Relaxed structures: amorphous SiO2/HfO2 with an oxide layer of 50% B and 50% W

Each slab has the added oxide between SiO2 below and HfO2 above. Learned potentials melted, quenched and relaxed it. DFT then relaxed only its middle, for up to 12 steps.

A slab (B4Hf24O114Si24W4), relaxed in r2SCAN:
170
Lattice="10.5 0 0 0 10.5 0 0 0 30" pbc="T T F"
O 3.919 6.022 5.444
O 6.755 5.609 5.453
O 9.316 6.219 5.461
O 10.026 8.776 5.46
O 8.464 3.611 5.628
O 1.366 6.71 5.626
O 8.96 0.891 5.842
Si 8.218 5.173 6.027
Si 10.4 7.28 6.028
O 2.693 2.35 6.14
Si 5.292 5.45 6.127
O 5.055 3.831 6.194
O 0.951 0.298 6.308
Si 9.948 10.167 6.31
Si 8.991 2.382 6.547
Si 2.692 6.386 6.478
O 4.995 1.237 6.835
Si 4.161 2.634 6.812
O 0.071 2.704 6.819
Si 1.38 1.749 6.906
O 3.12 7.67 7.372
O 5.299 9.043 7.446
O 5.401 6.365 7.494
O 2.547 5.173 7.571
O 8.339 5.241 7.646
O 10.437 7.407 7.659
O 9.418 9.768 7.808
O 8.08 2.36 7.901
Si 5.199 0.071 7.961
Si 4.609 7.704 8.029
O 3.86 3.095 8.334
O 1.715 1.569 8.469
O 6.625 0.3 8.669
Si 9.597 8.398 8.658
O 3.906 0.121 8.939
Si 3.162 4.442 8.899
O 8.208 7.57 8.927
Si 8.342 5.941 9.087
Si 7.501 1.551 9.185
Si 2.713 0.985 9.597
O 4.38 5.16 9.683
O 4.516 7.71 9.657
O 1.983 4.348 10.003
O 7.205 5.279 10.002
O 9.71 5.73 9.984
O 8.758 1.078 10.078
O 10.347 8.63 10.068
O 6.514 2.358 10.207
O 1.784 0.113 10.574
O 3.345 2.089 10.582
Si 4.387 6.446 10.674
Si 2.171 4.861 11.55
O 2.987 6.29 11.508
Si 6.889 5.321 11.597
Si 9.837 5.815 11.585
Si 8.911 0.857 11.682
O 5.665 6.387 11.671
Si 10.124 8.813 11.666
Si 6.39 2.404 11.842
O 8.829 9.744 11.937
Si 1.279 0.429 12.093
O 10.413 1.334 12.068
O 0.648 5.059 12.092
Si 3.465 2.246 12.188
O 6.376 3.963 12.235
O 8.406 5.438 12.303
O 9.86 7.325 12.269
O 7.696 1.626 12.423
O 2.98 3.784 12.448
O 5.009 1.881 12.499
O 0.851 9.418 12.52
O 2.449 1.192 12.892
O 7.064 7.434 13.636
O 5.346 9.244 13.608
B 5.963 8.044 14.027
Hf 8.864 6.892 14.381
B 4.52 9.009 14.708
O 0.21 6.426 14.818
O 10.175 0.556 14.991
O 5.091 7.669 15.077
O 8.347 5.289 15.389
O 2.361 7.124 15.447
O 8.839 8.552 15.415
O 3.59 9.502 15.471
B 1.276 6.382 15.636
O 2.863 3.318 15.78
O 5.889 4.23 15.89
W 9.508 10.08 16.213
O 7.822 0.451 16.298
B 7.258 1.615 16.698
O 8.025 2.774 16.739
W 7.327 4.554 16.716
O 1.246 5.499 16.773
Hf 3.616 7.856 16.78
O 0.532 9.27 16.795
O 3.902 5.747 17.075
O 5.998 1.653 17.167
W 2.872 4.268 17.186
O 5.462 9.148 17.311
O 6.962 6.207 17.487
O 9.455 0.044 18.288
O 2.219 7.926 18.306
O 4.007 3.451 18.494
O 9.218 4.514 18.458
O 1.599 3.872 18.553
O 6.572 4.064 18.716
O 9.975 7.4 18.74
O 1.609 0.476 18.806
Hf 0.365 5.564 18.766
O 4.573 7.53 18.797
Hf 0.664 9.29 18.822
O 4.397 0.385 18.98
Hf 5.648 2.153 19.033
W 5.576 9.348 19.047
Hf 5.95 6.013 19.234
O 6.928 10.498 19.393
O 6.907 7.97 19.564
Hf 8.76 0.671 20.129
O 7.324 2.207 20.184
Hf 8.396 3.945 20.203
O 1.946 5.78 20.153
Hf 3.065 7.47 20.244
Hf 2.822 0.556 20.316
Hf 2.932 3.836 20.329
Hf 8.693 7.375 20.295
O 7.385 5.728 20.562
O 1.917 9.124 20.574
O 9.612 9.27 20.636
O 4.498 2.331 20.733
O 9.734 2.319 20.667
O 9.87 5.646 20.697
O 4.487 5.667 20.657
O 4.579 9.083 20.707
O 1.944 2.271 20.776
O 3.378 0.473 22.369
O 8.629 0.479 22.367
O 3.382 3.974 22.37
O 8.632 3.98 22.369
O 3.384 7.479 22.372
O 8.636 7.472 22.37
O 0.653 0.473 22.563
O 5.903 0.475 22.566
O 0.657 3.974 22.565
O 5.907 3.975 22.564
O 0.662 7.473 22.564
O 5.909 7.472 22.566
Hf 10.042 9.222 22.85
Hf 4.789 2.225 22.853
Hf 10.04 2.224 22.851
Hf 4.793 5.724 22.854
Hf 10.042 5.725 22.854
Hf 4.79 9.223 22.855
Hf 2.125 0.472 23.952
Hf 7.374 0.474 23.951
Hf 2.125 3.971 23.954
Hf 7.376 3.974 23.953
Hf 2.128 7.473 23.955
Hf 7.378 7.473 23.954
O 3.416 2.223 24.322
O 8.666 2.226 24.319
O 3.419 5.721 24.323
O 8.67 5.724 24.325
O 3.419 9.225 24.327
O 8.668 9.226 24.318
O 0.976 2.221 24.38
O 6.226 2.226 24.381
O 0.978 5.724 24.383
O 6.229 5.723 24.383
O 0.977 9.222 24.379
O 6.228 9.223 24.38

A slab (B4Hf24O114Si24W4), relaxed in r2SCAN:
170
Lattice="10.5 0 0 0 10.5 0 0 0 30" pbc="T T F"
O 10.09 9.16 5.294
O 9.346 1.275 5.378
O 10.116 6.56 5.363
O 9.196 4.045 5.509
O 2.081 8.043 5.603
Si 0.441 7.893 5.875
O 7.469 5.895 6.044
Si 9.2 10.285 6.07
Si 9.087 5.543 6.155
O 4.703 9.292 6.194
O 7.614 9.796 6.166
Si 9.341 2.633 6.299
O 5.853 1.203 6.36
O 4.55 5.86 6.35
Si 3.198 8.731 6.675
Si 6.062 10.117 6.705
O 5.995 3.833 6.821
Si 6.083 5.442 6.817
O 0.166 2.857 7.201
Si 6.465 2.39 7.303
O 8.076 2.392 7.278
O 2.293 9.936 7.27
O 0.282 7.858 7.517
O 10.027 10.475 7.475
O 1.754 5.787 7.618
Si 3.392 6.002 7.551
O 9.614 5.577 7.731
O 3.493 7.612 7.828
Si 1.002 10.329 8.169
O 6.267 6.156 8.26
Si 0.398 6.431 8.327
O 6.15 9.936 8.322
O 3.85 4.76 8.521
Si 0.568 2.601 8.743
O 1.461 1.271 8.751
O 6.029 2.026 8.821
O 1.495 3.751 9.346
Si 6.216 0.573 9.506
O 9.667 2.473 9.54
O 0.826 9.57 9.644
Si 3.043 4.029 9.75
Si 6.827 6.101 9.752
O 0.601 6.441 9.895
O 7.048 4.513 10.084
O 7.662 0.682 10.275
O 8.18 6.938 10.255
O 4.895 0.32 10.408
O 3.648 2.668 10.36
Si 8.905 1.674 10.728
O 2.894 5.214 10.847
O 5.968 6.772 11.012
Si 3.76 1.227 11.145
Si 0.862 10.268 11.136
Si 1.513 5.972 11.153
O 2.323 0.493 11.319
O 10.104 0.783 11.365
Si 7.284 4.107 11.647
O 8.301 2.831 11.717
Si 7.459 6.993 11.784
O 1.883 7.331 11.951
O 0.588 5.046 12.115
O 5.862 3.648 12.273
O 7.756 5.48 12.41
O 0.585 9.223 12.376
O 4.392 1.463 12.619
B 0.866 7.932 12.662
O 7.731 8.169 12.81
Si 5.046 2.752 13.334
Si 0.285 5.506 13.638
O 0.177 7.158 13.589
O 3.727 3.532 13.871
O 3.792 6.121 13.864
O 5.404 8.729 13.858
O 7.763 0.789 13.979
O 9.519 4.732 14.223
Hf 7.43 9.428 14.442
B 7.43 2.01 14.492
O 6.077 2.38 14.53
Si 3.137 4.786 14.648
O 1.54 5.061 14.6
W 4.405 7.603 14.774
O 8.349 2.846 15.047
B 9.247 3.849 15.256
O 8.938 8.919 15.547
O 3.002 8.292 15.587
O 5.331 6.815 16.055
O 6.289 9.931 16.057
O 3.551 4.731 16.193
O 1.768 2.153 16.408
B 9.819 8.34 16.397
O 9.867 4.034 16.451
O 9.61 7.021 16.791
O 0.418 8.98 16.915
O 3.439 10.47 17.094
Hf 0.173 5.559 17.407
Hf 5.43 0.322 17.514
O 4.407 2.132 17.599
Hf 3.883 6.123 17.575
O 1.956 6.602 17.606
Hf 2.212 8.914 17.702
W 2.631 1.71 17.8
O 4.177 8.084 17.951
O 6.997 1.604 18.21
O 1.771 0.317 18.843
O 6.718 8.131 18.864
O 2.203 3.065 19.037
O 6.871 4.404 19.197
O 10.069 5.189 19.169
O 4.298 5.876 19.46
O 5.207 10.163 19.466
W 7.171 2.676 19.632
O 2.477 8.551 19.742
O 8.9 9.648 19.781
Hf 4.575 8.134 19.931
O 8.989 2.727 20.102
W 7.782 8.279 20.249
O 5.463 2.59 20.375
O 8.72 6.832 20.717
Hf 9.223 4.795 20.887
Hf 2.024 10.207 20.935
Hf 2.109 3.025 21.025
Hf 5.501 5.034 20.974
O 5.931 6.986 20.979
O 7.333 1.225 21.061
O 0.712 1.449 21.053
O 3.338 1.359 21.139
Hf 9.391 0.619 21.176
Hf 5.29 0.677 21.23
O 0.423 4.084 21.6
O 3.74 4.142 21.592
O 7.324 4.188 21.592
O 7.055 9.263 21.592
O 3.97 9.388 21.576
O 0.243 9.535 21.607
O 2.054 0.129 23.234
O 5.566 0.124 23.238
O 9.066 0.128 23.236
O 2.049 5.377 23.231
O 5.565 5.374 23.233
O 9.053 5.379 23.234
O 5.558 2.848 23.423
O 2.055 2.853 23.425
O 9.055 2.852 23.427
O 2.06 8.103 23.421
O 5.563 8.101 23.426
O 9.061 8.102 23.431
Hf 0.304 3.971 23.715
Hf 3.806 3.967 23.712
Hf 7.306 3.971 23.717
Hf 0.311 9.223 23.718
Hf 3.811 9.219 23.718
Hf 7.314 9.219 23.72
Hf 2.055 1.386 24.816
Hf 5.559 1.386 24.817
Hf 9.058 1.386 24.817
Hf 2.057 6.637 24.811
Hf 5.56 6.633 24.815
Hf 9.059 6.634 24.819
O 0.311 0.095 25.192
O 3.808 0.094 25.185
O 7.314 0.096 25.189
O 0.305 2.538 25.244
O 3.807 2.535 25.242
O 7.304 2.537 25.246
O 0.304 5.345 25.187
O 3.807 5.344 25.177
O 7.308 5.344 25.191
O 0.313 7.787 25.244
O 3.808 7.784 25.243
O 7.308 7.785 25.248

A slab (B4Hf24O114Si24W4), relaxed in r2SCAN:
170
Lattice="10.5 0 0 0 10.5 0 0 0 30" pbc="T T F"
O 8.869 8.301 5.401
O 10.175 5.834 5.522
O 6.502 7.397 5.648
O 0.759 0.532 5.658
O 0.396 3.266 5.704
O 6.655 10.052 5.651
O 6.299 2.237 5.787
O 8.28 4 5.802
O 0.887 8.255 5.963
Si 7.415 8.677 6.045
Si 10.03 7.358 6.088
Si 9.808 4.388 6.196
O 5.803 4.938 6.2
Si 6.811 3.659 6.394
Si 0.844 1.93 6.508
Si 6.358 0.833 6.632
Si 0.954 9.727 6.644
Si 6.037 6.415 6.843
O 2.39 1.992 7.072
O 4.859 0.7 7.348
O 2.43 9.941 7.312
O 7.738 0.859 7.53
O 4.779 7.23 7.485
O 10.222 1.77 7.708
O 9.678 7.114 7.652
O 7.6 8.695 7.687
O 10.159 9.803 7.666
Si 3.263 0.778 7.782
O 9.866 4.404 7.811
O 6.827 3.411 7.99
O 7.197 6.24 8.002
Si 9.21 0.554 8.177
Si 8.287 7.394 8.42
O 2.878 5.903 8.552
O 4.265 3.652 8.809
Si 3.914 7.117 8.828
Si 5.821 3.375 9.225
O 1.564 3.834 9.165
Si 10.456 4.029 9.245
O 3.12 0.938 9.4
Si 2.995 4.509 9.357
O 3.03 8.346 9.404
O 8.929 0.301 9.754
O 5.95 1.922 9.912
O 8.617 7.593 9.978
O 10.043 2.7 10.084
O 4.892 6.72 10.065
O 9.882 5.185 10.233
O 6.349 4.461 10.282
O 0.73 8.037 10.703
O 3.284 4.831 10.933
Si 2.305 8.365 10.873
Si 2.898 0.848 11.008
Si 9.684 7.87 11.194
Si 8.666 0.21 11.356
Si 4.179 6.121 11.409
O 2.428 9.864 11.45
Si 5.873 1.572 11.491
O 1.709 1.877 11.504
Si 0.155 2.404 11.565
O 7.096 0.512 11.758
O 4.342 1.072 11.755
Si 9.516 5.081 11.825
Si 6.449 4.451 11.895
O 3.116 7.3 11.852
O 9.123 9.238 11.864
O 9.641 1.27 12.133
O 7.986 4.761 12.264
O 9.733 6.634 12.272
O 6.1 2.929 12.369
O 10.464 3.838 12.373
O 5.354 5.574 12.393
O 6.746 8.075 13.824
B 6.144 9.002 14.327
O 0.703 10.159 14.318
O 4.468 4.254 14.73
O 5.465 10.004 14.843
O 7.276 1.871 15.85
O 1.518 6.075 15.809
O 1.973 1.377 15.983
W 0.765 10.37 15.981
B 5.392 0.023 16.129
O 4.375 0.96 16.296
W 4.449 4.818 16.324
B 3.077 0.679 16.422
O 4.494 6.71 16.408
O 9.666 0.57 16.513
O 0.406 8.574 16.474
O 2.593 9.961 16.94
O 5.932 4.242 17.138
O 6.194 10.098 17.117
W 8.249 1.727 17.225
O 3.022 4.125 17.154
W 0.868 6.868 17.158
O 9.27 3.177 17.275
O 9.807 6.025 17.447
B 4.034 7.377 17.502
O 2.702 7.538 17.753
O 4.83 7.953 18.467
O 7.174 2.403 18.613
O 8.206 0.271 18.76
O 1.239 5.625 18.808
Hf 9.88 4.396 18.906
O 0.834 0.172 18.957
O 4.401 2.837 19.029
O 0.998 3.085 18.954
O 0.712 8.15 18.976
O 7.992 8.21 18.956
Hf 6.247 9.403 19.027
O 4.434 5.412 19.056
Hf 2.556 9.454 19.115
O 4.34 10.441 19.125
O 7.901 5.121 19.157
Hf 2.762 4.061 19.271
Hf 6.079 4.098 19.263
Hf 9.636 9.344 19.457
O 9.476 2.716 20.27
Hf 0.857 1.622 20.423
Hf 7.901 6.738 20.447
Hf 4.392 1.468 20.483
Hf 7.835 1.566 20.491
Hf 4.489 6.794 20.5
O 2.785 7.953 20.502
Hf 0.98 6.803 20.551
O 6.151 7.93 20.609
O 6.29 0.108 20.775
O 2.647 2.616 20.768
O 6.171 2.706 20.848
O 9.874 5.407 20.777
O 2.543 0.124 20.889
O 9.638 7.92 20.889
O 9.622 0.2 20.969
O 2.628 5.395 20.956
O 6.145 5.426 20.961
O 0.911 1.291 22.586
O 4.415 1.286 22.586
O 7.919 1.29 22.59
O 0.915 6.542 22.598
O 4.417 6.537 22.595
O 7.922 6.539 22.594
O 0.918 4.014 22.794
O 4.414 4.01 22.784
O 7.919 4.013 22.789
O 0.919 9.261 22.786
O 4.42 9.259 22.78
O 7.923 9.262 22.784
Hf 2.667 5.128 23.082
Hf 6.167 5.128 23.075
Hf 9.669 5.131 23.083
Hf 2.669 10.376 23.066
Hf 6.171 10.377 23.069
Hf 9.67 10.381 23.072
Hf 0.916 2.539 24.176
Hf 4.415 2.539 24.171
Hf 7.917 2.542 24.176
Hf 0.919 7.795 24.181
Hf 4.42 7.793 24.176
Hf 7.921 7.793 24.177
O 2.665 1.246 24.537
O 6.166 1.246 24.542
O 9.667 1.248 24.547
O 6.172 6.497 24.547
O 2.668 3.687 24.609
O 6.163 3.688 24.599
O 9.666 3.69 24.608
O 2.669 6.5 24.552
O 9.668 6.501 24.556
O 2.672 8.942 24.599
O 6.17 8.94 24.598
O 9.67 8.944 24.604

A slab (B4Hf24O114Si24W4), relaxed in r2SCAN:
170
Lattice="10.5 0 0 0 10.5 0 0 0 29" pbc="T T F"
O 4.819 0.511 5.051
O 2.461 5.691 5.214
O 5.513 8.206 5.202
O 1.726 8.403 5.317
O 7.354 10.024 5.318
O 10.147 10.12 5.291
O 2.208 0.648 5.379
O 3.628 3.132 5.405
O 5.112 5.533 5.391
O 7.657 6.452 5.356
O 10.402 6.494 5.584
Si 5.764 9.775 5.646
Si 3.611 1.467 5.727
Si 3.704 4.766 5.817
Si 6.106 6.777 5.794
Si 1.202 9.896 5.797
Si 1.471 6.856 5.852
Si 8.765 9.824 6.135
Si 8.962 6.721 6.326
O 8.879 8.307 6.731
O 8.666 0.412 7.325
O 3.866 1.414 7.328
O 5.441 9.821 7.253
O 3.632 4.993 7.438
O 6.324 6.992 7.4
O 1.096 9.805 7.401
O 8.414 3.063 7.473
O 1.766 6.825 7.461
O 8.94 5.704 7.606
Si 5.03 0.634 8.144
Si 7.987 1.631 8.122
O 6.371 1.542 8.195
Si 3.048 6.274 8.282
Si 8.961 4.293 8.403
O 4.09 7.516 8.481
O 0.04 3.918 8.763
Si 5.638 7.284 8.828
O 0.839 1.418 8.895
Si 0.983 10.308 8.905
O 8.843 1.848 9.527
O 4.763 0.073 9.593
O 7.918 4.575 9.635
O 10.266 9.523 9.588
Si 10.39 2.445 9.691
O 5.398 5.781 9.759
O 2.715 5.898 9.83
O 6.365 8.346 9.755
O 2.284 9.928 9.758
O 5.635 3.259 10.215
Si 6.533 4.585 10.411
Si 3.461 0.177 10.54
O 3.205 1.796 10.519
Si 3.875 5.616 10.897
Si 4.365 2.738 11.146
O 8.54 8.441 11.105
Si 9.887 9.299 11.146
Si 6.988 8.868 11.223
O 0.237 2.451 11.297
O 3.653 4.15 11.471
O 6.754 10.39 11.699
O 9.522 0.231 11.806
O 6.601 5.217 11.871
O 3.784 9.913 11.88
O 0.606 8.627 11.98
O 4.311 6.526 12.116
O 7.591 2.519 12.239
O 4.947 1.861 12.314
O 6.367 7.904 12.306
Si 10.468 1.343 12.511
Si 5.883 6.446 12.72
O 1.234 0.421 13.005
W 6.66 1.347 13.033
B 3.83 9.608 13.219
Si 1.191 9.301 13.37
O 2.733 8.96 13.747
O 9.889 1.939 13.9
O 4.924 9.892 13.959
O 7.973 0.632 14.173
O 6.179 6.231 14.22
O 6.051 2.294 14.522
O 0.22 8.765 14.537
B 9.073 1.224 14.794
O 3.719 1.967 15.048
O 9.334 6.89 15.242
O 7.411 8.777 15.256
B 10.358 7.737 15.423
B 5.155 2.086 15.614
Hf 7.376 6.835 15.764
Hf 5.734 9.445 15.765
O 1.353 0.921 15.952
O 9.29 1.114 16.115
O 6.633 4.902 16.231
W 2.486 2.206 16.347
O 5.523 0.892 16.359
O 1.712 3.834 16.378
O 5.416 7.613 16.412
O 4.943 3.196 16.565
O 0.626 7.675 16.581
Hf 0.011 0.552 17.624
W 6.069 4.155 17.712
O 3.401 1.522 17.77
O 7.498 6.835 17.853
O 9.492 9.213 17.916
O 7.983 4.174 18.036
O 4.302 9.428 18.028
O 6.746 9.564 18.027
O 1.408 9.513 18.113
O 1.037 2.308 18.203
O 2.145 5.819 18.243
O 10.063 6.085 18.236
O 6.531 2.364 18.323
Hf 0.734 4.413 18.309
O 5.152 5.683 18.378
Hf 5.57 7.739 18.443
W 0.251 7.875 18.427
Hf 5.452 0.649 18.503
O 9.189 0.94 19.104
O 4.184 3.64 19.281
Hf 8.319 5.853 19.481
Hf 8.116 9.494 19.547
Hf 8.156 2.672 19.604
Hf 2.899 9.433 19.565
Hf 2.731 2.212 19.656
O 9.64 4.08 19.73
Hf 3.439 5.531 19.653
O 3.991 7.558 19.742
O 9.393 7.772 19.803
O 1.403 7.83 19.911
O 4.105 0.64 19.985
O 1.569 0.564 20.122
O 6.854 0.597 20.099
O 1.767 4.105 20.057
O 6.881 4.336 20.123
O 6.847 7.783 20.087
O 2.766 2.411 21.705
O 8.018 2.412 21.723
O 2.761 5.91 21.704
O 8.014 5.915 21.722
O 2.767 9.424 21.706
O 8.022 9.421 21.723
O 0.236 2.411 21.909
O 5.492 2.413 21.915
O 0.233 5.91 21.906
O 5.488 5.915 21.909
O 0.239 9.413 21.911
O 5.493 9.416 21.914
Hf 1.353 0.663 22.191
Hf 6.608 0.664 22.208
Hf 1.349 4.161 22.189
Hf 6.604 4.164 22.205
Hf 1.348 7.662 22.187
Hf 6.603 7.664 22.206
Hf 4.013 2.413 23.296
Hf 9.27 2.409 23.306
Hf 4.012 5.913 23.293
Hf 9.267 5.909 23.305
Hf 4.016 9.416 23.294
Hf 9.272 9.411 23.306
O 2.722 0.668 23.666
O 5.162 0.663 23.728
O 7.976 0.664 23.684
O 10.419 0.66 23.726
O 2.719 4.165 23.662
O 5.158 4.166 23.723
O 7.972 4.162 23.679
O 10.415 4.16 23.723
O 2.719 7.665 23.656
O 5.158 7.664 23.724
O 7.973 7.664 23.679
O 10.415 7.658 23.721

A slab (B4Hf24O114Si24W4), relaxed in r2SCAN:
170
Lattice="10.5 0 0 0 10.5 0 0 0 30" pbc="T T F"
O 3.032 5.545 5.399
O 1.016 7.548 5.434
O 3.666 2.724 5.476
O 10.329 9.98 5.625
O 8.821 7.913 5.701
O 6.169 8.656 5.824
O 4.324 0.111 5.861
O 1.853 0.997 6.007
O 9.912 2.078 6.121
O 6.963 6.157 6.064
Si 2.386 6.914 6.081
O 3.54 8.05 6.062
Si 10.304 8.427 6.103
Si 3.625 4.202 6.166
Si 3.38 1.358 6.328
Si 0.332 0.782 6.443
Si 7.364 7.682 6.368
Si 4.714 9.126 6.405
O 5.187 4.408 6.533
O 7.902 3.769 6.553
O 10.488 4.592 6.845
Si 6.7 4.818 6.91
Si 9.413 3.357 6.988
O 2.556 3.998 7.389
O 1.871 6.428 7.565
O 10.494 8.426 7.733
Si 1.29 4.928 7.801
O 3.558 1.579 7.935
O 0.295 0.471 8.046
O 7.48 7.823 7.967
O 4.841 9.188 8.007
O 9.469 2.91 8.549
O 6.757 5.049 8.522
Si 10.331 9.633 8.822
O 4.723 3.605 9.149
Si 4.11 2.117 9.333
O 0.913 4.545 9.312
O 8.764 9.555 9.283
Si 8.143 8.058 9.407
Si 4.46 9.847 9.437
O 2.857 9.959 9.627
O 5.074 0.842 9.749
Si 5.787 4.663 9.759
Si 10.232 3.544 9.851
O 9.241 6.936 9.852
O 0.523 9.361 10.237
O 5.135 6.072 10.254
O 2.928 2.306 10.384
O 7.091 7.867 10.591
O 4.804 8.78 10.573
O 0.336 2.325 10.719
O 9.38 4.516 10.824
Si 1.941 9.634 10.923
O 6.562 3.927 10.992
Si 5.594 7.45 10.987
Si 9.515 6.09 11.205
Si 1.758 2.032 11.439
O 2.379 8.308 11.738
O 0.44 6.541 11.77
O 1.848 0.461 11.877
O 4.426 3.965 12.359
Si 5.99 3.64 12.492
O 8.514 6.326 12.497
O 1.961 3.089 12.65
Si 1.719 7.073 12.574
O 5.425 7.289 12.581
O 2.652 5.755 12.729
O 6.086 2.093 12.969
O 6.707 9.997 12.986
Si 3.023 4.226 13.095
O 6.742 4.617 13.538
Si 6.567 0.841 13.857
O 9.407 4.118 13.906
O 1.471 7.669 14.048
Hf 5.767 8.556 14.002
W 8.363 5.414 14.141
O 7.861 1.343 14.729
O 3.243 4.069 14.687
O 5.613 0.192 15.087
O 9.63 6.532 15.074
O 7.12 7.602 15.058
O 4.084 8.593 15.164
B 3.777 4.901 15.624
Hf 2.298 7.615 15.817
O 7.647 5.058 15.921
O 5.086 4.779 15.969
O 8.079 9.516 16.127
O 1.213 2.043 16.205
O 2.997 5.877 16.173
B 9.737 7.14 16.27
B 7.49 8.163 16.347
W 7.695 0.758 16.535
O 6.633 2.599 16.726
Hf 4.673 9.857 16.847
O 0.416 7.519 16.873
W 6.507 4.282 17.13
O 8.616 7.413 17.06
O 3.524 0.975 17.233
O 6.316 8.25 17.222
O 3.078 8.57 17.432
O 9 1.345 17.457
O 6.335 0.327 17.672
W 1.881 1.687 17.719
O 0.905 0.317 18.294
O 5.189 4.467 18.487
O 7.789 4.485 18.467
O 1.589 3.276 18.663
O 8.391 9.369 18.938
Hf 9.849 7.865 19.015
O 4.742 9.436 18.98
Hf 3.205 7.923 19.328
Hf 6.601 8.32 19.269
O 1.249 8.44 19.351
O 10.295 5.937 19.504
O 2.746 5.985 19.648
O 5.105 6.979 19.89
O 7.991 6.96 19.903
O 2.787 1.017 20.016
O 7.669 1.987 20.083
O 5.314 2.07 20.072
Hf 1.305 4.557 20.16
B 6.519 2.628 20.253
Hf 4.577 5.042 20.267
Hf 8.508 5.041 20.252
Hf 1.201 10.313 20.373
Hf 8.531 0.217 20.477
Hf 4.547 0.291 20.484
O 10.24 1.091 20.582
O 6.544 3.972 20.813
O 10.028 3.899 20.924
O 9.935 9.027 20.901
O 6.529 9.6 20.86
O 3.066 3.882 20.954
O 3.105 9.143 20.957
O 4.789 5.16 22.55
O 4.79 10.415 22.548
O 1.279 5.16 22.554
O 8.285 5.159 22.553
O 1.283 10.413 22.553
O 8.293 10.409 22.557
O 1.284 2.636 22.742
O 4.786 2.638 22.743
O 8.284 2.631 22.743
O 1.288 7.888 22.745
O 4.792 7.89 22.733
O 8.294 7.885 22.745
Hf 3.034 3.756 23.035
Hf 6.538 3.756 23.037
Hf 10.033 3.755 23.035
Hf 3.041 9.007 23.031
Hf 6.544 9.008 23.032
Hf 10.04 9.008 23.043
Hf 1.286 1.171 24.134
Hf 4.788 1.173 24.132
Hf 8.286 1.171 24.138
Hf 1.284 6.422 24.134
Hf 4.787 6.425 24.127
Hf 8.287 6.42 24.135
O 3.035 5.135 24.5
O 6.538 5.134 24.506
O 10.035 5.131 24.506
O 3.042 10.383 24.499
O 6.538 10.384 24.501
O 10.041 10.382 24.514
O 3.035 2.324 24.562
O 6.535 2.325 24.567
O 10.034 2.323 24.563
O 3.041 7.574 24.556
O 6.535 7.575 24.557
O 10.037 7.573 24.57
